Relaxed point defects in BaCu7Ga6 (Ibam)

Each is one defect in a periodic cell, named by the atoms that it adds and removes. Nearby atoms may have rearranged, and its site needn't be the most stable one. Unless it was free, the lattice is the bulk crystal's, which may come from another functional.

One Ba vacancy (Ba3Cu28Ga24), relaxed in r2SCAN:
55
Lattice="-8.4321 -8.319 0 12.6481 4.1595 -6.0382 25.2962 8.319 0" pbc="T T T"
Ga 8.91 -1.679 -6.023
Ga 12.181 2.549 -6.002
Ga 29.979 5.77 -6.002
Ga 33.25 9.998 -6.023
Ga 11.125 -1.459 -4.503
Ga 14.148 1.56 -4.462
Ga 18.397 2.679 -4.508
Ga 23.763 5.64 -4.508
Ga 28.012 6.759 -4.462
Ga 31.035 9.778 -4.503
Ga 6.816 -2.763 -4.441
Ga 10.048 2.763 -4.441
Cu 5.171 -0.968 -3.93
Cu 13.605 -0.918 -3.908
Cu 11.693 0.968 -3.93
Cu 15.927 3.198 -3.922
Cu 24.349 3.212 -3.921
Cu 17.811 5.107 -3.921
Cu 26.233 5.121 -3.922
Cu 28.555 9.237 -3.908
Ba 8.432 0 -3.02
Ba 21.08 4.159 -3.019
Ba 25.296 8.319 -3.019
Cu 0.937 -5.106 -2.111
Cu 3.268 -0.966 -2.125
Cu 11.686 -0.921 -2.123
Cu 5.178 0.921 -2.123
Cu 13.596 0.966 -2.125
Cu 17.816 3.199 -2.127
Cu 15.927 5.106 -2.111
Cu 24.345 5.12 -2.127
Ga 1.6 -2.735 -1.588
Ga 5.71 -1.553 -1.597
Ga 11.155 1.553 -1.597
Ga 15.264 2.735 -1.588
Ga -1.54 -5.624 -1.534
Ga 19.546 1.459 -1.527
Ga 18.405 5.624 -1.534
Ga 22.614 6.86 -1.527
Cu 2.439 -4.682 -0.001
Cu 0.011 -4.117 -0.001
Cu -2.447 -3.632 -0.002
Ga 3.73 -2.547 -0.049
Ga 7.931 -1.683 -0.009
Cu 1.785 -0.535 -0.003
Cu 10.191 -0.513 -0.002
Cu 4.225 -0.025 -0.003
Cu 12.639 0.025 -0.003
Cu 6.673 0.513 -0.002
Cu 15.08 0.535 -0.003
Ga 8.933 1.683 -0.009
Ga 13.134 2.547 -0.049
Cu 19.311 3.632 -0.002
Cu 16.853 4.117 -0.001
Cu 14.425 4.682 -0.001

One Cu vacancy (Ba4Cu27Ga24), relaxed in r2SCAN:
55
Lattice="-8.4321 -8.319 0 12.6481 4.1595 -6.0382 25.2962 8.319 0" pbc="T T T"
Ga 6.915 -2.716 -4.522
Ga 11.123 -1.477 -4.504
Ga 14.174 1.477 -4.504
Ga 9.954 2.699 -4.496
Ga 18.381 2.716 -4.522
Ga 23.775 5.62 -4.496
Ga 27.989 6.858 -4.486
Ga 31.035 9.78 -4.486
Cu 15.932 3.226 -3.959
Cu 17.796 5.093 -3.959
Cu 5.177 -0.956 -3.905
Cu 13.616 -0.957 -3.92
Cu 11.681 0.957 -3.92
Cu 24.331 3.198 -3.91
Cu 26.262 5.121 -3.91
Cu 28.552 9.275 -3.905
Ba 4.227 -4.143 -3.015
Ba 8.421 -0.017 -3.023
Ba 16.875 0.017 -3.023
Ba 21.069 4.143 -3.015
Cu 0.967 -5.116 -2.118
Cu 11.683 -0.961 -2.128
Cu 3.284 -0.934 -2.079
Cu 5.148 0.934 -2.079
Cu 13.613 0.961 -2.128
Cu 17.825 3.204 -2.133
Cu 15.903 5.115 -2.133
Cu 24.329 5.116 -2.118
Ga 15.341 2.698 -1.552
Ga 18.387 5.621 -1.552
Ga -1.526 -5.636 -1.535
Ga 1.526 -2.683 -1.535
Ga 5.733 -1.443 -1.516
Ga 19.563 1.443 -1.516
Ga 11.127 1.461 -1.542
Ga 22.602 6.858 -1.542
Ga -3.729 -5.919 0
Cu 2.462 -4.656 0
Cu 0 -4.159 0
Cu -2.462 -3.663 0
Ga 3.729 -2.4 0
Ga -0.488 -1.657 0
Ga 7.942 -1.662 0
Cu 1.826 -0.502 0
Cu 10.193 -0.52 0
Cu 12.648 0 0
Cu 6.606 0.502 0
Cu 15.103 0.52 0
Ga 8.92 1.657 0
Ga 17.354 1.662 0
Ga 13.139 2.505 0
Cu 19.314 3.633 0
Cu 16.864 4.159 0
Cu 14.415 4.686 0
Ga 20.589 5.814 0

One Ga vacancy (Ba4Cu28Ga23), relaxed in r2SCAN:
55
Lattice="-8.4321 -8.319 0 12.6481 4.1595 -6.0382 25.2962 8.319 0" pbc="T T T"
Ga 6.814 -2.676 -4.574
Ga 28.1 6.86 -4.621
Ga 11.11 -1.453 -4.502
Ga 14.175 1.471 -4.495
Ga 9.956 2.718 -4.495
Ga 18.389 2.696 -4.51
Ga 23.776 5.636 -4.496
Ga 31.012 9.778 -4.523
Cu 5.161 -0.901 -3.901
Cu 13.602 -0.947 -3.922
Cu 11.68 0.97 -3.922
Cu 15.883 3.228 -3.89
Cu 24.329 3.216 -3.913
Cu 17.788 5.134 -3.926
Cu 26.263 5.141 -3.914
Cu 28.558 9.269 -3.915
Ba 4.243 -4.134 -3.029
Ba 8.409 -0.006 -3.022
Ba 16.891 0.025 -3.01
Ba 21.057 4.153 -3.017
Cu 0.953 -5.107 -2.117
Cu 3.235 -0.931 -2.149
Cu 11.681 -0.943 -2.126
Cu 5.14 0.974 -2.113
Cu 13.615 0.981 -2.125
Cu 17.809 3.259 -2.138
Cu 15.91 5.109 -2.124
Cu 24.328 5.13 -2.117
Ga -1.538 -5.612 -1.537
Ga 1.527 -2.688 -1.544
Ga 5.741 -1.463 -1.53
Ga 11.128 1.477 -1.543
Ga 19.462 1.483 -1.465
Ga 18.364 5.618 -1.516
Ga 22.604 6.878 -1.544
Ga 15.452 2.7 -1.418
Ga -3.74 -5.821 0
Cu 2.454 -4.679 0
Cu -0.004 -4.136 0
Cu -2.466 -3.618 0
Ga 3.731 -2.495 0
Ga 7.942 -1.765 0
Ga -0.484 -1.623 0
Cu 1.774 -0.54 0
Cu 10.193 -0.517 0
Cu 4.212 -0.006 0
Cu 12.652 0.016 0
Cu 6.676 0.51 0
Cu 15.109 0.542 0
Ga 8.916 1.671 0
Cu 17.372 1.805 0
Ga 13.159 2.511 0
Cu 19.223 3.667 0
Cu 14.476 4.688 0
Ga 20.567 5.836 0
